Relaxed structures: Cmc21 K2S3(010) on Fm-3m SrO(100)

1 cell of K2S3(010) on 4 of SrO(100), with [001] along [011]; the film is strained by +0.1% and −0.9% in the plane and +0.5% along its normal. The learned potential PET-MAD placed the film on the substrate, for up to three pairs of terminations. DFT then relaxed up to 6 Å on each side of the interface, with the rest of the substrate held and the rest of the film rigid, and the same atoms of each slab alone.

The strained slab of Cmc21 K2S3(010) alone (16 K and 24 S atoms), relaxed in r2SCAN+rVV10:
40
Lattice="7.2816 0 0 0 7.2816 0 0 0 32" pbc="T T F"
K 4.426 5.417 7.039
K 6.722 1.78 7.171
S 2.084 0.109 7.614
S 2.08 3.45 7.618
S 3.279 1.781 8.02
S 6.921 5.422 9.012
S 5.731 3.746 9.447
S 5.726 7.097 9.444
K 2.861 5.418 10.009
K 1.014 1.77 10.259
K 4.591 1.794 11.781
K 6.559 5.431 12.078
S 2.044 3.751 12.624
S 2.116 7.088 12.619
S 3.258 5.396 13.066
S 6.899 1.757 13.97
S 5.688 0.111 14.411
S 5.755 3.447 14.42
K 2.918 1.792 14.959
K 0.926 5.426 15.254
K 4.567 5.426 16.743
K 6.559 1.79 17.04
S 2.044 0.11 17.586
S 2.116 3.447 17.582
S 3.258 1.755 18.029
S 6.899 5.398 18.933
S 5.688 3.752 19.374
S 5.755 7.088 19.382
K 2.918 5.433 19.922
K 0.926 1.785 20.216
K 4.628 1.772 21.702
K 6.499 5.413 21.974
S 2.086 3.745 22.561
S 2.082 7.101 22.563
S 3.259 5.423 23.005
S 6.907 1.788 23.953
S 5.737 0.114 24.376
S 5.729 3.454 24.386
K 3.079 1.78 24.818
K 0.78 5.418 24.977

The interface (16 K, 28 O, 24 S and 28 Sr atoms), relaxed in r2SCAN+rVV10:
96
Lattice="7.2816 0 0 0 7.2816 0 0 0 50.4" pbc="T T F"
Sr 0 0 6.811
Sr 3.64 0 6.811
Sr 0 3.641 6.811
Sr 3.64 3.641 6.811
O 1.819 1.816 6.881
O 5.46 1.816 6.881
O 1.819 5.457 6.881
O 5.46 5.457 6.881
O 3.639 0.001 9.362
O 7.28 0.001 9.362
Sr 1.821 1.822 9.361
Sr 5.462 1.822 9.361
O 3.639 3.642 9.362
O 7.28 3.642 9.362
Sr 1.821 5.463 9.361
Sr 5.462 5.463 9.361
Sr 0 0 11.942
Sr 3.641 0 11.942
O 1.82 1.82 11.942
O 5.461 1.82 11.942
Sr 0 3.641 11.942
Sr 3.641 3.641 11.942
O 1.82 5.461 11.942
O 5.461 5.461 11.942
O 0 0 14.517
O 3.641 0 14.517
Sr 1.82 1.82 14.517
Sr 5.461 1.82 14.517
O 0 3.641 14.517
O 3.641 3.641 14.517
Sr 1.82 5.461 14.517
Sr 5.461 5.461 14.517
Sr 0 0 17.091
Sr 3.641 0 17.091
O 1.82 1.82 17.091
O 5.461 1.82 17.091
Sr 0 3.641 17.091
Sr 3.641 3.641 17.091
O 1.82 5.461 17.091
O 5.461 5.461 17.091
Sr 5.45 1.82 19.621
Sr 5.46 5.461 19.632
O 0.021 0.005 19.691
Sr 1.825 1.82 19.707
O 0.021 3.635 19.691
O 3.607 3.657 19.679
Sr 1.806 5.461 19.702
O 3.607 7.264 19.679
O 5.396 1.819 21.994
O 5.464 5.46 22.026
Sr 7.2 0.026 22.235
Sr 7.199 3.613 22.234
Sr 3.694 3.653 22.223
Sr 3.695 7.267 22.223
O 1.88 1.819 22.32
O 1.755 5.46 22.432
S 6.628 1.822 24.919
S 5.489 0.099 25.111
S 5.479 3.538 25.113
K 2.634 1.814 25.298
K 0.792 5.454 25.427
K 4.39 5.46 27.476
K 6.255 1.817 27.802
S 1.804 0.112 28.04
S 1.799 3.508 28.048
S 2.943 1.81 28.5
S 6.657 5.432 29.609
S 5.431 3.785 30.036
S 5.497 7.122 30.045
K 2.661 5.466 30.584
K 0.669 1.819 30.879
K 4.311 1.818 32.368
K 6.302 5.465 32.665
S 1.787 3.785 33.211
S 1.859 7.122 33.207
S 3.001 5.429 33.654
S 6.642 1.79 34.557
S 5.431 0.145 34.999
S 5.497 3.481 35.007
K 2.661 1.826 35.547
K 0.669 5.46 35.841
K 4.311 5.459 37.331
K 6.302 1.824 37.628
S 1.787 0.144 38.174
S 1.859 3.481 38.169
S 3.003 1.791 38.617
S 6.613 5.449 39.59
S 5.45 3.774 40.047
S 5.451 7.127 40.043
K 2.631 5.458 40.486
K 0.648 1.819 40.684
K 4.017 1.803 42.098
K 6.373 5.451 42.737
S 1.756 3.755 43.018
S 1.735 7.165 43.019
S 2.808 5.465 43.542

The strained slab of Cmc21 K2S3(010) alone (16 K and 24 S atoms), relaxed in r2SCAN+rVV10:
40
Lattice="7.2816 0 0 0 7.2816 0 0 0 32" pbc="T T F"
S 6.352 1.82 6.513
S 5.364 0.096 7.151
S 5.337 3.525 7.159
K 2.719 1.796 7.347
K 0.407 5.433 7.889
K 4.28 5.455 9.4
K 6.284 1.808 9.601
S 1.788 0.124 10.055
S 1.787 3.476 10.062
S 2.958 1.8 10.504
S 6.628 5.421 11.493
S 5.409 3.775 11.929
S 5.476 7.111 11.938
K 2.639 5.456 12.477
K 0.647 1.808 12.772
K 4.289 1.808 14.261
K 6.28 5.454 14.558
S 1.765 3.774 15.104
S 1.837 7.111 15.1
S 2.979 5.418 15.547
S 6.62 1.78 16.45
S 5.409 0.134 16.892
S 5.476 3.47 16.9
K 2.639 1.815 17.439
K 0.647 5.449 17.734
K 4.289 5.448 19.224
K 6.28 1.813 19.521
S 1.765 0.133 20.067
S 1.837 3.47 20.062
S 2.981 1.78 20.51
S 6.591 5.438 21.483
S 5.428 3.763 21.94
S 5.429 7.116 21.936
K 2.609 5.447 22.379
K 0.627 1.808 22.577
K 3.995 1.792 23.991
K 6.351 5.44 24.63
S 1.734 3.745 24.911
S 1.713 7.154 24.912
S 2.786 5.455 25.435
